Relaxed crystal structures

KC6 (P63/mmc), relaxed in r2SCAN+rVV10:
{"group": "P6_3/mmc", "cell": {"a": 4.301, "c": 10.5}, "sites": [["K", "2c", "1/3", "2/3", 0.25], ["C", "12i", 0.3333, 0, 0]]}

CsC8 (P6222), relaxed in r2SCAN+rVV10:
{"group": "P6_222", "cell": {"a": 4.944, "c": 17.766}, "sites": [["Cs", "3d", 0.5, 0, 0.5], ["C", "6i", 0.1667, 0.3334, 0], ["C", "6i", 0.3332, 0.6664, 0], ["C", "12k", 0.3335, 0.1669, 0.0016]]}

CsC4 (Pmma), relaxed in r2SCAN+rVV10:
{"group": "Pmma", "cell": {"a": 4.35, "b": 5.931, "c": 5.021}, "sites": [["Cs", "2f", 0.25, 0.5, 0.2456], ["C", "4i", 0.0819, 0, 0.875], ["C", "4i", 0.0832, 0, 0.3752]]}

KC4 (Pmma), relaxed in r2SCAN+rVV10:
{"group": "Pmma", "cell": {"a": 4.339, "b": 5.25, "c": 5.006}, "sites": [["K", "2f", 0.25, 0.5, 0.2259], ["C", "4i", 0.0825, 0, 0.875], ["C", "4i", 0.0835, 0, 0.3756]]}

Cs2C9 (P6/mmm), relaxed in r2SCAN+rVV10:
{"group": "P6/mmm", "cell": {"a": 7.493, "c": 5.9}, "sites": [["Cs", "1b", 0, 0, 0.5], ["Cs", "3g", 0.5, 0, 0.5], ["C", "6l", 0.1111, 0.2222, 0], ["C", "6l", 0.2224, 0.4448, 0], ["C", "6l", 0.4445, 0.889, 0]]}

CsC5 (Cmmm), relaxed in r2SCAN+rVV10:
{"group": "Cmmm", "cell": {"a": 4.305, "b": 12.496, "c": 5.889}, "sites": [["Cs", "4j", 0, 0.1334, 0.5], ["C", "4g", 0.1675, 0, 0], ["C", "8p", 0.1669, 0.1999, 0], ["C", "8p", 0.1669, 0.3998, 0]]}

CsC5 (C2/m), relaxed in r2SCAN+rVV10:
{"group": "C2/m", "cell": {"a": 12.495, "b": 4.307, "c": 5.929, "beta": 98.44}, "sites": [["Cs", "4i", 0.1347, 0, 0.5027], ["C", "4g", 0, 0.1674, 0], ["C", "8j", 0.2006, 0.1671, 0.008], ["C", "8j", 0.3997, 0.167, -0.0027]]}

CsC5 (C2/c), relaxed in r2SCAN+rVV10:
{"group": "C2/c", "cell": {"a": 16.183, "b": 4.303, "c": 11.722, "beta": 129.91}, "sites": [["Cs", "8f", 0.1253, 0.2202, 0.125], ["C", "4e", 0, 0.1678, 0.25], ["C", "4e", 0, 0.833, 0.25], ["C", "8f", 0.0992, 0.3332, 0.3548], ["C", "8f", 0.1006, 0.3328, 0.8461], ["C", "8f", 0.2001, 0.1672, 0.4517], ["C", "8f", 0.2004, 0.1673, 0.9456]]}

Cs3C14 (C2/m), relaxed in r2SCAN+rVV10:
{"group": "C2/m", "cell": {"a": 17.45, "b": 4.324, "c": 6.326, "beta": 112.52}, "sites": [["Cs", "2c", 0, 0, 0.5], ["Cs", "4i", 0.3318, 0, 0.501], ["C", "4g", 0, 0.1673, 0], ["C", "8j", 0.1431, 0.1673, 0.0017], ["C", "8j", 0.2845, 0.1667, -0.0079], ["C", "8j", 0.4296, 0.1666, 0.0074]]}

Cs3C14 (C2/m), relaxed in r2SCAN:
{"group": "C2/m", "cell": {"a": 17.468, "b": 4.328, "c": 6.342, "beta": 111.39}, "sites": [["Cs", "2c", 0, 0, 0.5], ["Cs", "4i", 0.3322, 0, 0.5022], ["C", "4g", 0, 0.1672, 0], ["C", "8j", 0.1429, 0.1673, 0.0006], ["C", "8j", 0.2847, 0.1667, -0.0072], ["C", "8j", 0.4295, 0.1667, 0.0071]]}

Cs3C14 (P-3m1), relaxed in r2SCAN+rVV10:
{"group": "P-3m1", "cell": {"a": 4.301, "c": 50.959}, "sites": [["Cs", "2d", "1/3", "2/3", 0.0577], ["Cs", "2c", 0, 0, 0.1722], ["Cs", "2d", "1/3", "2/3", 0.7298], ["Cs", "2d", "1/3", "2/3", 0.3846], ["Cs", "1b", 0, 0, 0.5], ["C", "6g", 0.3334, 0, 0], ["C", "12j", 0.3333, 0, 0.1152], ["C", "12j", 0.3334, 0, 0.3272], ["C", "12j", 0.3333, 0, 0.4423]]}

Cs3C14 (R-3), relaxed in r2SCAN+rVV10:
{"group": "R-3", "cell": {"a": 6.603, "c": 17.718}, "sites": [["Cs", "6c", 0, 0, 0.1617], ["Cs", "3b", 0, 0, 0.5], ["C", "6c", 0, 0, 0.3321], ["C", "18f", 0.1903, 0.238, -0.0001], ["C", "18f", 0.3813, 0.4766, -0.0006]]}

Cs3C14 (P-1), relaxed in r2SCAN+rVV10:
{"group": "P-1", "cell": {"a": 6.601, "b": 6.602, "c": 12.656, "alpha": 68.87, "beta": 73.11, "gamma": 60.01}, "sites": [["Cs", "2i", -0.0703, 0.1057, 0.2496], ["Cs", "2i", 0.3997, 0.2529, 0.748], ["Cs", "2i", 0.2849, 0.4168, 0.2485], ["C", "2i", 0.0229, 0.879, 0.0031], ["C", "2i", 0.0226, 0.88, 0.5024], ["C", "2i", 0.1183, 0.4025, 0.5034], ["C", "2i", 0.1195, 0.4057, -0.0017], ["C", "2i", 0.1668, 0.167, -0.0007], ["C", "2i", 0.1665, 0.1663, 0.5005], ["C", "2i", 0.2612, 0.6895, 0.5016], ["C", "2i", 0.2631, 0.6928, 0.9959], ["C", "2i", 0.3117, 0.4558, 0.9937], ["C", "2i", 0.3103, 0.4544, 0.4965], ["C", "2i", 0.4044, -0.0245, 0.5011], ["C", "2i", 0.4037, 0.9752, 0.0027], ["C", "2i", 0.4518, 0.738, 0.0008], ["C", "2i", 0.4506, 0.734, 0.5067]]}
